Relaxed structures from a DFT study of these cases:
- an O vacancy with added N near the interface of amorphous HfO2 on amorphous In2O3
- an O vacancy near the interface of amorphous HfO2 on amorphous In2O3

They can include metastable forms and reference structures, such as a clean host or a free molecule. Learned potentials proposed many of the starting structures, and made any amorphous part.

A periodic cell (Hf40In52NO157, net moment 1 μB), relaxed in r2SCAN:
250
Lattice="11 0 0 0 11 0 0 0 26.2338" pbc="T T T"
O 10.877 9.507 0.015
Hf 7.711 8.159 0.213
Hf 5.617 5.47 0.34
O 9.52 7.164 0.265
O 5.832 9.476 0.267
O 10.989 4.589 0.42
In 1.82 5.704 0.541
O 3.921 6.44 0.519
In 9.827 0.246 0.629
O 1.066 0.838 0.573
O 7.722 0.892 0.747
O 2.717 3.688 0.996
O 2.793 9.675 1.12
In 5.722 0.345 1.401
In 0.76 2.923 1.427
In 4.317 8.284 1.404
O 3.773 1.276 1.6
O 6.528 7.176 1.648
O 8.664 9.357 1.668
O 9.905 1.99 1.895
In 10.723 8.32 1.896
In 7.923 2.861 2.051
O 5.581 4.599 2.119
O 1.511 7.231 2.067
In 2.122 0.146 2.458
O 6.094 2.014 2.651
In 4.185 3.064 2.707
O 1.01 4.737 2.907
O 8.247 4.703 3.064
O 0.206 10.167 3.074
O 5.633 10.155 3.229
O 1.366 1.942 3.295
In 7.497 9.162 3.338
O 4.264 7.48 3.381
In 6.487 5.933 3.463
In 10.153 5.325 3.619
O 10.006 7.445 3.729
In 2.362 6.418 3.773
In 10.287 1.406 3.918
O 8.248 1.962 4.086
O 3.497 4.499 4.183
O 7.141 7.569 4.517
O 2.69 10.532 4.491
In 6.339 0.922 4.567
O 4.34 1.978 4.649
In 1.571 3.587 4.671
O 10.423 3.401 4.77
In 4.245 9.018 4.845
In 0.804 9.568 5.048
O 7.899 10.401 4.954
O 2.249 8.017 5.269
O 6.408 4.981 5.412
In 8.287 3.563 5.49
O 1.256 5.573 5.555
In 8.948 7.502 5.648
O 10.707 0.434 5.691
O 9.222 5.474 5.674
In 4.794 3.683 5.823
In 3.203 0.837 6.126
O 6.688 2.36 6.213
O 5.109 10.66 6.159
O 1.83 2.514 6.433
O 10.371 8.853 6.474
O 4.625 7.879 6.633
In 8.992 10.514 6.68
In 10.749 4.896 7.003
In 2.622 6.684 6.974
In 6.02 6.298 7.143
O 4.178 5.162 7.238
O 7.585 7.854 7.199
O 9.626 3.057 7.409
In 0.325 1.54 7.524
O 4.212 2.294 7.467
O 1.882 10.833 7.567
In 6.006 1.311 7.854
In 5.73 9.28 7.877
O 1.57 4.954 8.103
O 7.406 10.712 8.102
O 10.08 6.399 8.323
O 10.126 0.057 8.404
In 2.96 3.548 8.553
O 7.288 5.099 8.57
O 1.69 7.631 8.555
In 0.373 9.214 8.564
O 4.707 10.897 8.987
In 8.268 7.107 9.089
O 5.943 7.589 9.117
O 1.504 2.087 9.343
In 8.712 3.435 9.322
In 2.663 0.272 9.568
O 6.628 2.328 9.585
In 0.72 5.983 9.693
O 9.551 8.825 9.696
O 10.486 4.255 9.969
In 8.616 10.748 10.029
O 4.064 4.124 10.174
In 6.049 4.433 10.153
O 1.367 9.9 10.391
O 9.306 1.727 10.626
In 5.559 0.805 10.83
O 6.619 9.969 10.879
In 0.348 2.751 11.092
O 7.931 7.237 11.188
In 5.668 7.922 11.168
O 3.587 1.087 11.301
O 7.855 4.209 11.256
O 3.561 7.366 11.267
O 0.463 7.08 11.412
O 1.709 4.641 11.483
O 5.749 5.821 11.738
In 9.701 8.22 11.782
In 3.668 5.357 11.948
In 1.983 8.556 11.854
O 8.934 10.195 12.146
In 8.284 2.539 12.41
O 6.671 1.211 12.503
In 7.697 5.776 12.737
O 0.996 1.596 12.782
O 10.214 3.63 12.844
In 0.271 5.409 12.868
In 3.029 2.22 12.987
O 4.435 3.682 13.135
O 5.82 8.548 13.194
O 0.22 8.997 13.224
In 7.026 10.229 13.175
O 9.546 6.723 13.386
O 3.108 9.07 13.54
In 10.223 10.779 13.663
O 9.242 1.579 14.031
O 7.204 3.519 14.107
O 1.568 3.961 14.237
O 4.05 6.066 14.196
O 3.601 1.019 14.581
Hf 0.133 2.625 14.595
O 6.836 6.011 14.606
O 0.938 6.459 14.554
Hf 4.49 8.089 14.738
Hf 5.411 4.358 14.797
In 2.191 10.427 14.774
O 8.992 9.296 14.855
Hf 10.515 7.828 15.018
N 6.844 0.35 15.071
O 0.484 0.542 15.169
Hf 2.46 5.49 15.515
Hf 7.925 2.299 15.615
O 9.687 3.686 15.627
O 1.09 8.845 15.74
O 3.598 3.862 15.934
O 6.104 8.384 15.883
Hf 4.869 0.683 16.145
O 3.805 9.789 16.076
O 5.897 2.689 16.242
O 9.335 6.559 16.263
O 3.291 7.22 16.31
Hf 7.191 6.886 16.439
O 9.154 0.997 16.597
O 0.907 2.47 16.589
Hf 8.236 10.191 16.564
O 5.695 5.435 16.696
O 10.191 9.819 17.244
Hf 9.417 4.76 17.282
O 6.274 10.747 17.349
O 1.715 5.102 17.355
Hf 2.283 8.599 17.365
Hf 0.09 0.768 17.463
O 8.025 3.302 17.477
O 3.678 1.258 17.639
Hf 2.553 3.145 17.648
O 7.989 8.444 17.704
O 1.645 10.498 17.851
Hf 6.226 4.067 17.993
O 0.672 7.542 18.131
O 7.667 5.686 18.23
O 4.388 3.529 18.555
O 10.607 4.49 18.8
Hf 10.008 8.656 18.888
O 8.363 10.519 18.866
O 1.488 1.707 18.978
O 10.072 1.6 19.08
Hf 6.53 9.754 19.081
O 3.22 9.079 19.187
O 5.874 7.888 19.344
Hf 2.939 0.206 19.366
Hf 1.211 5.865 19.356
O 2.118 3.934 19.634
O 3.152 6.295 19.578
O 4.984 10.842 19.847
O 9.045 7.238 19.932
Hf 0.231 2.971 20.148
O 6.143 4.515 20.082
Hf 7.155 6.447 20.21
O 10.485 9.971 20.298
Hf 8.912 0.657 20.455
Hf 4.088 3.721 20.523
Hf 4.034 7.704 20.499
O 7.193 1.849 20.624
O 0.483 7.497 20.615
O 3.662 1.757 20.798
O 7.122 10.259 21.084
O 0.29 4.966 21.184
O 1.944 10.778 21.206
O 8.432 5.174 21.304
O 9.572 2.543 21.37
Hf 5.614 0.824 21.538
O 5.489 6.7 21.494
Hf 9.896 6.573 21.843
Hf 0.858 9.142 21.751
Hf 7.449 3.536 21.85
O 1.088 2.511 22
O 3.189 4.757 21.989
O 7.802 7.625 22.019
O 2.788 8.097 22.028
O 5.367 2.899 22.161
O 9.29 0.168 22.403
O 10.015 8.564 22.652
O 4.258 10.948 22.725
Hf 2.467 1.094 22.818
Hf 8.032 9.589 22.887
Hf 1.314 4.481 23.019
O 6.456 4.822 23.209
O 0.672 6.508 23.189
Hf 10.224 1.823 23.299
Hf 6.47 6.839 23.377
O 6.776 0.358 23.544
O 8.199 2.817 23.539
Hf 4.438 4.419 23.62
O 6.155 8.864 23.654
O 0.802 0.621 23.801
O 2.996 2.842 23.822
O 1.17 9.068 23.826
O 9.241 6.304 23.905
O 4.545 6.465 23.939
O 10.753 3.694 24.012
Hf 2.625 7.335 23.997
O 2.491 5.251 24.52
Hf 5.025 10.332 24.538
Hf 10.474 7.9 24.686
O 8.582 9.04 24.808
O 3.13 0.446 24.862
O 3.532 8.928 24.918
O 9.361 1.167 25.041
Hf 7.425 1.793 25.112
In 9.398 4.777 25.347
O 6.89 6.579 25.411
O 4.986 3.894 25.508
O 5.476 1.145 25.604
O 1.285 7.396 25.606
Hf 1.792 10.097 25.575
In 3.541 2.254 25.881
O 7.813 3.643 26.21

A periodic cell (Hf40In52NO157, charge +1), relaxed in r2SCAN:
250
Lattice="11 0 0 0 11 0 0 0 26.2338" pbc="T T T"
O 10.892 9.498 0.03
Hf 5.52 5.516 0.316
O 9.52 7.187 0.331
Hf 7.718 8.149 0.258
O 5.82 9.49 0.286
O 10.951 4.564 0.425
O 3.83 6.475 0.55
In 9.823 0.23 0.647
O 1.061 0.846 0.564
O 7.724 0.865 0.746
In 1.753 5.703 0.678
O 2.705 3.694 0.987
O 2.783 9.707 1.124
In 5.718 0.365 1.403
In 0.753 2.896 1.387
In 4.293 8.312 1.43
O 3.773 1.296 1.597
O 6.455 7.222 1.653
O 8.654 9.373 1.697
O 9.898 1.988 1.885
In 10.712 8.366 1.927
In 7.93 2.881 2.035
O 5.558 4.637 2.087
O 1.511 7.319 2.113
In 2.122 0.176 2.461
O 6.095 2.051 2.631
In 4.179 3.095 2.688
O 1.02 4.809 2.864
O 8.23 4.725 3.069
O 0.187 10.23 3.083
O 5.607 10.199 3.247
O 1.366 1.984 3.279
In 6.465 5.97 3.44
O 4.251 7.526 3.415
In 7.468 9.211 3.357
In 10.146 5.369 3.586
In 2.358 6.483 3.808
O 10.024 7.484 3.755
In 10.289 1.44 3.91
O 8.251 1.996 4.07
O 3.492 4.541 4.162
O 7.149 7.593 4.505
O 2.671 10.584 4.505
In 6.329 0.979 4.554
O 4.33 2.022 4.632
In 1.571 3.635 4.638
O 10.429 3.455 4.733
In 4.229 9.081 4.858
In 0.785 9.615 5.049
O 7.874 10.456 4.96
O 2.233 8.081 5.303
In 8.273 3.625 5.433
O 6.391 5.041 5.391
O 1.266 5.616 5.545
O 10.705 0.489 5.697
O 9.214 5.514 5.651
In 8.948 7.542 5.653
In 4.784 3.742 5.793
In 3.192 0.896 6.128
O 6.687 2.427 6.181
O 5.093 10.723 6.17
O 1.823 2.583 6.429
O 10.357 8.913 6.482
O 4.608 7.947 6.648
In 8.98 10.57 6.67
In 10.747 4.948 6.963
In 2.612 6.759 6.996
In 6.013 6.369 7.106
O 4.165 5.229 7.216
O 7.568 7.927 7.179
O 4.216 2.36 7.432
O 9.646 3.114 7.399
In 0.319 1.599 7.519
O 1.872 10.9 7.604
In 6.007 1.384 7.824
In 5.712 9.36 7.876
O 1.55 5.035 8.1
O 7.394 10.782 8.089
O 10.042 6.453 8.281
O 10.108 0.123 8.403
In 2.95 3.62 8.484
O 7.278 5.19 8.545
O 1.666 7.715 8.579
In 0.356 9.303 8.564
O 4.696 0.002 8.994
In 8.24 7.185 9.073
O 5.949 7.688 9.122
O 1.517 2.163 9.335
In 8.717 3.502 9.29
O 6.669 2.428 9.527
In 2.653 0.342 9.605
In 0.659 6.068 9.658
O 9.533 8.884 9.693
O 10.454 4.348 9.998
In 8.588 10.825 10.001
O 4.076 4.131 10.116
In 6.056 4.509 10.119
O 1.318 9.988 10.453
O 9.35 1.792 10.624
In 5.555 0.953 10.803
O 6.623 10.103 10.876
In 0.404 2.854 11.063
O 7.868 4.323 11.236
O 7.877 7.326 11.19
O 3.572 7.377 11.162
In 5.66 8.012 11.166
O 3.584 1.1 11.361
O 0.42 7.142 11.403
O 1.671 4.718 11.465
O 5.717 5.872 11.722
In 3.642 5.346 11.849
In 9.654 8.274 11.777
In 2.003 8.538 11.779
O 8.943 10.26 12.126
O 6.705 1.397 12.428
In 8.338 2.669 12.365
O 0.978 1.541 12.695
In 7.638 5.859 12.742
In 0.224 5.479 12.832
O 10.296 3.652 12.874
O 4.504 3.645 13.021
In 3.114 2.144 13.135
In 7.022 10.412 13.118
In 10.532 0.01 13.175
O 5.755 8.745 13.171
O 0.161 9.018 13.264
O 9.497 6.748 13.36
O 3.032 8.844 13.559
O 9.317 1.587 13.932
O 3.935 5.989 14.065
O 1.761 3.746 14.185
O 7.287 3.772 14.177
O 6.541 6.338 14.484
O 3.535 0.769 14.613
Hf 0.217 2.573 14.607
Hf 5.373 4.51 14.622
O 0.802 6.272 14.663
Hf 4.553 7.941 14.657
In 2.083 10.223 14.745
Hf 10.387 7.847 15.011
O 8.726 9.08 15.017
N 6.9 0.35 15.112
O 0.439 0.462 15.073
O 6.102 1.635 15.427
Hf 8.086 2.233 15.453
Hf 2.429 5.369 15.489
O 9.801 3.603 15.688
O 1.029 8.697 15.771
O 3.841 3.803 15.883
O 5.982 8.437 15.99
O 3.678 9.535 16.068
Hf 4.785 0.227 16.224
O 9.256 6.461 16.226
O 3.282 7.048 16.266
Hf 7.179 6.981 16.433
O 1.043 2.33 16.542
O 9.181 0.999 16.61
O 5.801 5.411 16.632
Hf 8.191 10.197 16.649
O 7.78 3.303 17.264
Hf 9.346 4.714 17.271
O 1.805 4.924 17.334
O 10.176 9.77 17.254
Hf 0.125 0.677 17.441
Hf 2.271 8.43 17.353
O 6.248 10.67 17.531
O 3.738 1.1 17.634
Hf 2.638 3.012 17.647
O 7.959 8.406 17.765
O 1.646 10.367 17.848
Hf 6.246 4.218 18.108
O 0.636 7.396 18.12
O 7.696 5.697 18.31
O 4.49 3.406 18.541
O 10.602 4.413 18.735
O 1.539 1.613 18.948
Hf 10.042 8.615 18.923
O 8.397 10.461 18.903
O 10.114 1.529 19.064
O 3.187 8.966 19.176
Hf 6.571 9.644 19.181
Hf 1.218 5.774 19.348
Hf 2.942 0.07 19.396
O 5.852 7.783 19.359
O 2.167 3.83 19.607
O 3.149 6.231 19.56
O 9.027 7.272 19.999
O 4.959 10.649 19.967
Hf 0.266 2.895 20.124
O 6.116 4.549 20.154
Hf 7.159 6.457 20.327
O 10.531 9.931 20.322
Hf 8.944 0.611 20.472
Hf 4.108 3.62 20.53
Hf 4.016 7.639 20.52
O 7.214 1.806 20.636
O 0.491 7.447 20.605
O 3.699 1.664 20.791
O 0.327 4.902 21.134
O 7.172 10.214 21.126
O 1.974 10.698 21.226
O 8.475 5.118 21.304
O 9.615 2.484 21.36
Hf 5.647 0.75 21.572
O 5.482 6.735 21.582
Hf 0.877 9.069 21.785
Hf 7.47 3.494 21.872
Hf 9.923 6.526 21.864
O 1.125 2.445 21.974
O 3.236 4.711 21.955
O 7.818 7.57 22.084
O 2.787 8.026 22.067
O 5.388 2.847 22.169
O 9.32 0.121 22.419
O 10.028 8.514 22.676
Hf 2.502 1.049 22.822
O 4.274 10.91 22.758
Hf 8.06 9.557 22.93
Hf 1.352 4.434 22.996
O 6.477 4.803 23.195
O 0.689 6.446 23.16
Hf 10.26 1.768 23.302
O 6.795 0.328 23.543
O 8.244 2.796 23.546
Hf 6.484 6.818 23.458
Hf 4.454 4.389 23.615
O 6.176 8.841 23.7
O 0.837 0.562 23.811
O 3.018 2.808 23.799
O 9.261 6.264 23.939
O 1.169 9.002 23.868
O 10.8 3.639 23.995
O 4.583 6.42 24.059
Hf 2.625 7.282 24.055
O 2.523 5.2 24.471
Hf 5.031 10.302 24.578
Hf 10.47 7.862 24.732
O 8.591 9.012 24.843
O 3.149 0.442 24.878
O 3.522 8.91 24.946
O 9.384 1.12 25.036
Hf 7.445 1.755 25.118
In 9.405 4.683 25.301
O 4.988 3.885 25.511
O 6.922 6.54 25.466
O 5.488 1.14 25.596
O 1.249 7.285 25.62
Hf 1.788 10.115 25.568
In 3.552 2.258 25.878
O 7.848 3.572 26.191

A periodic cell (Hf40In52NO157, charge +1), relaxed in r2SCAN:
250
Lattice="11 0 0 0 11 0 0 0 26.2338" pbc="T T T"
Hf 7.698 8.165 0.191
O 5.822 9.482 0.244
Hf 5.622 5.459 0.318
O 9.511 7.188 0.262
O 10.953 4.588 0.401
In 1.809 5.681 0.489
O 3.918 6.422 0.505
In 9.805 0.244 0.649
O 1.041 0.843 0.564
O 7.692 0.911 0.749
O 2.681 3.679 0.988
O 2.776 9.67 1.114
In 5.69 0.345 1.391
In 0.718 2.919 1.414
In 4.306 8.277 1.362
O 3.742 1.277 1.59
O 6.502 7.178 1.612
O 8.645 9.387 1.634
O 9.862 1.997 1.926
In 10.718 8.308 1.855
In 7.871 2.865 2.045
O 1.494 7.189 2.028
O 5.577 4.587 2.1
In 2.089 0.143 2.453
O 6.064 1.995 2.672
In 4.177 3.06 2.69
O 0.932 4.695 2.903
O 0.191 10.135 3.034
O 8.159 4.68 3.168
O 5.582 10.156 3.216
O 1.303 1.928 3.297
In 7.469 9.217 3.295
O 4.283 7.438 3.362
In 6.312 6.011 3.459
In 10.099 5.345 3.588
In 2.349 6.399 3.722
O 9.973 7.452 3.687
In 10.237 1.464 3.967
O 8.199 1.987 4.113
O 3.478 4.498 4.141
O 7.081 7.625 4.464
O 2.648 10.543 4.499
In 6.296 0.927 4.618
In 1.572 3.566 4.634
O 4.308 1.988 4.665
In 4.219 9.02 4.818
O 10.39 3.442 4.891
O 7.871 10.418 4.942
In 0.754 9.555 5.005
O 2.225 8.017 5.193
In 8.112 3.697 5.349
O 6.308 5.041 5.41
O 1.268 5.575 5.504
In 8.868 7.55 5.577
O 10.683 0.441 5.702
O 9.169 5.528 5.663
In 4.743 3.676 5.849
In 3.185 0.837 6.144
O 5.061 10.64 6.136
O 6.652 2.401 6.275
O 1.82 2.526 6.42
O 10.318 8.852 6.445
O 4.561 7.886 6.641
In 8.956 10.536 6.678
In 10.753 4.812 6.827
In 2.594 6.693 6.896
O 4.096 5.167 7.21
In 5.938 6.309 7.212
O 7.538 7.868 7.16
In 0.306 1.577 7.547
O 4.178 2.293 7.52
O 9.763 3.105 7.639
O 1.862 10.873 7.609
In 5.665 9.34 7.864
In 6.01 1.41 8.015
O 1.48 4.954 8.083
O 7.378 10.754 8.104
O 10.094 0.077 8.409
O 1.531 7.652 8.389
O 9.804 5.973 8.461
In 0.41 9.361 8.529
In 2.921 3.595 8.575
O 7.174 5.107 8.619
O 4.699 10.891 9.047
In 8.175 7.209 9.065
O 5.935 7.66 9.113
O 1.473 2.114 9.368
In 8.989 3.989 9.388
In 0.622 6.122 9.543
In 2.692 0.333 9.605
O 9.611 8.775 9.632
O 6.438 2.223 9.865
In 8.604 10.783 10.022
O 4.047 4.352 10.087
In 6.057 4.31 10.232
O 1.413 9.897 10.382
O 10.689 4.473 10.502
O 9.325 1.764 10.652
O 6.663 9.953 10.919
In 5.499 0.708 11.061
In 0.307 2.581 11.14
O 7.97 7.256 11.177
In 5.726 7.925 11.194
O 7.925 4.201 11.271
O 3.631 7.369 11.268
O 3.526 1.154 11.367
O 0.627 6.998 11.394
In 9.802 8.173 11.709
O 5.82 5.814 11.751
In 2.052 8.552 11.841
O 1.971 4.168 11.855
In 3.739 5.373 11.969
O 9.031 10.155 12.076
In 8.26 2.474 12.428
O 6.695 1.051 12.738
In 0.292 5.25 12.724
In 7.743 5.778 12.738
O 0.879 1.404 12.828
In 2.894 2.454 12.965
O 10.208 3.503 12.966
O 4.572 3.665 13.135
O 0.273 8.969 13.171
O 9.613 6.672 13.293
O 5.9 8.528 13.251
In 7.224 10.104 13.28
O 3.16 9.094 13.518
In 10.396 10.854 13.473
O 9.145 1.443 14.082
O 7.257 3.511 14.128
O 4.066 6.065 14.182
O 1.56 3.819 14.39
O 0.969 6.372 14.426
O 3.49 1.111 14.491
O 6.896 6.029 14.616
Hf 0.077 2.558 14.687
Hf 4.505 8.09 14.746
In 2.174 10.425 14.72
Hf 5.463 4.375 14.786
O 8.999 9.268 14.79
Hf 10.567 7.757 14.911
O 0.475 0.485 15.228
N 6.79 0.245 15.482
Hf 2.468 5.468 15.487
Hf 7.921 2.275 15.662
O 9.661 3.658 15.673
O 1.098 8.785 15.71
O 3.632 3.87 15.944
Hf 4.72 0.842 16.016
O 6.033 8.341 15.995
O 3.797 9.847 16.035
O 5.89 2.715 16.213
O 9.391 6.568 16.256
O 3.3 7.216 16.282
Hf 7.215 6.894 16.446
O 9.242 1.028 16.622
Hf 8.434 10.173 16.565
O 0.891 2.466 16.661
O 5.715 5.457 16.699
O 6.395 10.882 16.979
Hf 9.416 4.763 17.298
O 1.735 5.112 17.342
Hf 2.329 8.615 17.332
O 10.276 9.806 17.328
Hf 0.137 0.768 17.515
O 8.008 3.297 17.513
O 3.63 1.277 17.581
Hf 2.552 3.169 17.649
O 8.019 8.488 17.723
O 1.688 10.485 17.871
Hf 6.22 4.084 17.995
O 0.763 7.526 18.131
O 7.682 5.705 18.226
O 4.404 3.486 18.563
O 10.629 4.5 18.797
O 8.263 10.694 18.781
Hf 10.123 8.564 18.918
O 1.513 1.701 19.014
Hf 6.536 9.787 18.982
O 10.096 1.61 19.106
O 3.316 9.088 19.161
Hf 1.255 5.854 19.349
Hf 2.962 0.213 19.352
O 5.929 7.938 19.382
O 2.135 3.936 19.63
O 3.198 6.279 19.58
O 5.059 10.987 19.652
O 9.074 7.201 19.927
O 6.145 4.529 20.074
Hf 0.239 2.977 20.158
Hf 7.17 6.451 20.212
O 10.445 9.956 20.284
Hf 8.904 0.668 20.43
Hf 4.105 3.728 20.524
Hf 4.057 7.704 20.501
O 7.203 1.858 20.645
O 0.486 7.519 20.581
O 3.67 1.748 20.801
O 7.086 10.216 21.005
O 0.304 4.969 21.18
O 1.947 10.763 21.176
O 8.437 5.167 21.31
O 9.574 2.544 21.382
Hf 5.609 0.831 21.482
O 5.494 6.684 21.488
Hf 9.907 6.56 21.841
Hf 0.858 9.149 21.754
Hf 7.458 3.535 21.867
O 1.099 2.506 21.99
O 3.19 4.753 21.988
O 7.806 7.612 22.006
O 2.784 8.095 22.01
O 5.37 2.896 22.149
O 9.262 0.162 22.384
O 10.014 8.556 22.639
O 4.263 10.924 22.67
Hf 2.473 1.087 22.794
Hf 8.015 9.581 22.852
Hf 1.318 4.468 23.013
O 6.452 4.814 23.216
O 0.681 6.507 23.169
Hf 10.218 1.8 23.297
Hf 6.466 6.836 23.368
O 6.769 0.356 23.512
O 8.209 2.837 23.565
Hf 4.436 4.412 23.617
O 6.138 8.859 23.621
O 0.798 0.597 23.764
O 2.988 2.836 23.81
O 1.172 9.06 23.813
O 9.251 6.289 23.898
O 4.541 6.457 23.932
O 10.765 3.668 24.004
Hf 2.621 7.332 23.982
O 2.484 5.246 24.518
Hf 5.016 10.33 24.506
Hf 10.464 7.899 24.675
O 3.122 0.437 24.827
O 8.558 9.025 24.771
O 3.527 8.923 24.911
O 9.348 1.148 25.042
Hf 7.409 1.777 25.103
In 9.376 4.733 25.304
O 6.895 6.573 25.392
O 4.966 3.88 25.505
O 5.458 1.135 25.585
O 1.277 7.398 25.59
Hf 1.781 10.093 25.56
In 3.514 2.247 25.869
O 7.781 3.647 26.214
O 10.864 9.515 26.219

A periodic cell (Hf40In52NO157, charge +1), relaxed in r2SCAN:
250
Lattice="11 0 0 0 11 0 0 0 26.2338" pbc="T T T"
O 7.745 3.717 0.008
Hf 7.7 8.143 0.201
Hf 5.729 5.399 0.329
O 9.523 7.176 0.255
O 5.804 9.442 0.299
O 10.965 4.589 0.413
In 1.845 5.66 0.449
O 3.991 6.35 0.482
O 1.019 0.855 0.58
In 9.792 0.25 0.656
O 7.687 0.93 0.759
O 2.688 3.669 0.991
O 2.737 9.69 1.101
In 4.201 8.238 1.279
In 5.693 0.322 1.424
In 0.721 2.919 1.422
O 3.749 1.273 1.614
O 6.624 7.056 1.603
O 8.647 9.388 1.637
In 10.752 8.295 1.838
O 9.857 2.003 1.953
O 1.561 7.188 1.99
In 7.865 2.86 2.07
O 5.615 4.535 2.123
In 2.085 0.149 2.459
O 6.083 1.961 2.715
In 4.2 3.041 2.715
O 0.957 4.701 2.918
O 0.204 10.12 3.04
O 8.188 4.654 3.199
O 1.311 1.933 3.311
O 4.307 7.448 3.307
In 7.489 9.212 3.305
O 5.615 10.171 3.278
In 6.36 5.98 3.459
In 10.117 5.336 3.598
In 2.383 6.386 3.7
O 10.013 7.447 3.683
In 10.251 1.472 3.986
O 8.213 1.979 4.173
O 3.509 4.488 4.155
O 7.101 7.611 4.465
O 2.663 10.55 4.508
In 1.602 3.568 4.646
In 6.324 0.914 4.668
O 4.34 1.98 4.707
In 4.243 9.017 4.782
O 10.422 3.446 4.917
In 0.775 9.546 5.002
O 7.896 10.388 4.977
O 2.256 8.012 5.165
In 8.147 3.681 5.411
O 6.341 5.017 5.426
O 1.302 5.581 5.504
In 8.892 7.561 5.574
O 10.71 0.448 5.718
O 9.191 5.538 5.675
In 4.782 3.655 5.885
In 3.209 0.826 6.164
O 5.07 10.623 6.157
O 6.684 2.381 6.365
O 1.863 2.54 6.445
O 10.341 8.858 6.454
O 4.584 7.871 6.619
In 8.981 10.546 6.699
In 10.786 4.835 6.824
In 2.627 6.699 6.879
O 4.123 5.16 7.22
In 5.966 6.304 7.199
O 7.552 7.864 7.159
In 0.33 1.595 7.551
O 4.21 2.269 7.572
O 9.778 3.132 7.638
O 1.886 10.882 7.63
In 5.664 9.348 7.844
In 6.029 1.407 8.128
O 1.505 4.972 8.082
O 7.4 10.75 8.152
O 10.119 0.1 8.42
O 1.561 7.67 8.368
O 9.824 6.011 8.465
In 0.436 9.376 8.532
In 2.934 3.598 8.568
O 7.174 5.101 8.628
In 8.186 7.242 9.069
O 5.951 7.697 9.114
O 4.721 10.866 9.114
O 1.496 2.118 9.378
In 9.03 4.066 9.372
In 0.663 6.153 9.538
In 2.711 0.34 9.626
O 9.626 8.795 9.629
O 6.442 2.148 10.043
In 8.638 10.811 10.034
O 4.067 4.314 10.092
In 6.075 4.277 10.251
O 1.428 9.901 10.396
O 10.733 4.496 10.479
O 9.358 1.764 10.691
O 6.681 10.01 11.046
In 5.455 0.663 11.211
In 0.359 2.622 11.152
O 7.965 4.232 11.248
O 3.593 7.338 11.244
O 7.962 7.294 11.18
In 5.678 7.887 11.169
O 3.506 1.132 11.435
O 0.642 7.018 11.392
O 5.822 5.791 11.732
In 9.825 8.176 11.7
O 1.979 4.166 11.871
In 2.064 8.566 11.87
In 3.743 5.35 11.972
O 9.067 10.165 12.064
In 8.326 2.528 12.424
In 0.315 5.291 12.727
In 7.736 5.797 12.738
O 0.911 1.426 12.836
O 10.248 3.554 12.947
O 6.684 1.028 13.046
In 2.906 2.445 13.053
O 4.587 3.649 13.126
O 5.847 8.423 13.19
O 0.267 8.971 13.182
O 9.61 6.695 13.286
In 7.292 9.883 13.269
In 10.434 10.88 13.445
O 3.171 9.112 13.536
O 9.25 1.512 14.033
O 7.268 3.55 14.059
O 4.056 6.059 14.18
O 1.588 3.829 14.399
O 0.947 6.382 14.452
N 6.671 0.548 14.602
O 3.528 1.099 14.566
O 6.874 6.012 14.606
Hf 0.091 2.575 14.68
O 8.92 9.233 14.745
Hf 5.449 4.371 14.787
Hf 4.503 8.097 14.76
In 2.208 10.455 14.783
Hf 10.556 7.78 14.929
O 0.457 0.488 15.229
Hf 2.463 5.476 15.503
Hf 7.925 2.294 15.575
O 9.649 3.654 15.642
O 1.115 8.792 15.689
O 6.168 8.415 15.839
O 3.638 3.89 15.947
Hf 4.858 0.725 16.053
O 3.832 9.8 16.053
O 5.91 2.7 16.198
O 9.355 6.544 16.218
O 3.313 7.216 16.302
Hf 7.22 6.881 16.426
Hf 8.273 10.111 16.511
O 9.092 0.95 16.564
O 0.841 2.45 16.668
O 5.712 5.462 16.699
O 10.178 9.763 17.193
O 6.365 10.805 17.179
Hf 9.406 4.75 17.285
O 1.702 5.099 17.331
Hf 2.276 8.584 17.35
Hf 0.055 0.732 17.474
O 8.007 3.293 17.474
O 3.641 1.255 17.564
Hf 2.549 3.133 17.628
O 8 8.434 17.69
O 1.621 10.474 17.836
Hf 6.222 4.072 17.985
O 0.679 7.535 18.113
O 7.686 5.692 18.22
O 4.394 3.487 18.545
O 10.6 4.492 18.797
Hf 10.016 8.642 18.885
O 8.367 10.507 18.853
O 1.476 1.681 18.996
Hf 6.515 9.811 18.997
O 10.042 1.609 19.07
O 3.247 9.098 19.149
Hf 2.93 0.216 19.331
Hf 1.21 5.857 19.336
O 5.888 7.945 19.329
O 3.15 6.303 19.544
O 2.115 3.927 19.606
O 4.999 10.927 19.75
O 9.044 7.245 19.925
Hf 0.219 2.964 20.135
O 6.133 4.533 20.059
Hf 7.15 6.468 20.188
O 10.492 9.983 20.27
Hf 8.889 0.663 20.449
Hf 4.085 3.727 20.505
Hf 4.032 7.716 20.465
O 7.19 1.869 20.62
O 0.473 7.503 20.582
O 3.651 1.76 20.791
O 7.089 10.278 21.054
O 0.286 4.962 21.169
O 1.951 10.774 21.188
O 8.42 5.184 21.287
O 9.563 2.544 21.376
O 5.478 6.706 21.448
Hf 5.593 0.843 21.494
Hf 0.853 9.146 21.724
Hf 9.895 6.572 21.826
Hf 7.443 3.551 21.851
O 1.077 2.505 21.987
O 3.174 4.756 21.968
O 7.786 7.632 22.008
O 2.783 8.116 21.991
O 5.359 2.91 22.14
O 9.274 0.169 22.395
O 10.007 8.565 22.626
O 4.264 10.958 22.709
Hf 2.458 1.099 22.796
Hf 8.013 9.592 22.87
Hf 1.307 4.474 22.994
O 0.69 6.518 23.146
O 6.435 4.84 23.19
Hf 10.21 1.822 23.303
Hf 6.424 6.862 23.342
O 6.779 0.371 23.569
O 8.187 2.853 23.56
Hf 4.423 4.425 23.605
O 6.128 8.883 23.632
O 0.793 0.625 23.803
O 2.984 2.846 23.803
O 1.163 9.078 23.8
O 9.274 6.295 23.891
O 4.503 6.481 23.869
O 10.756 3.688 24.005
Hf 2.603 7.347 23.956
O 2.479 5.251 24.506
Hf 5.007 10.342 24.528
Hf 10.461 7.905 24.662
O 3.118 0.455 24.845
O 8.564 9.026 24.78
O 3.513 8.926 24.932
O 9.339 1.19 25.061
Hf 7.393 1.793 25.105
In 9.384 4.762 25.323
O 6.882 6.592 25.352
O 4.99 3.865 25.477
Hf 1.753 10.126 25.539
O 5.454 1.123 25.627
O 1.271 7.391 25.578
In 3.53 2.257 25.873
O 10.856 9.52 26.222
